Relaxed structures: MgSe/ZnSe on Zn0.5Mg0.5Se(001)

Each layer is strained to the substrate's lattice, and an alloy is one quasirandom cell.

A superlattice of the two layers (6 Mg, 12 Se and 6 Zn atoms), relaxed in r2SCAN:
24
Lattice="4.0949 0 0 0 4.0949 0 0 0 34.7276" pbc="T T T"
Mg 0 0 0.835
Se 2.047 0 2.352
Mg 2.047 2.048 3.871
Se 0 2.048 5.392
Mg 0 0 6.912
Se 2.047 0 8.434
Mg 2.047 2.047 9.956
Se 0 2.047 11.479
Mg 0 0 13.003
Se 2.047 0 14.526
Mg 2.047 2.047 16.049
Se 0 2.047 17.57
Zn 0 0 18.945
Se 2.047 0 20.32
Zn 2.047 2.047 21.695
Se 0 2.047 23.067
Zn 0 0 24.439
Se 2.047 0 25.811
Zn 2.048 2.047 27.184
Se 0 2.047 28.557
Zn 0 0 29.93
Se 2.048 0 31.299
Zn 2.048 2.047 32.67
Se 0 2.048 34.044
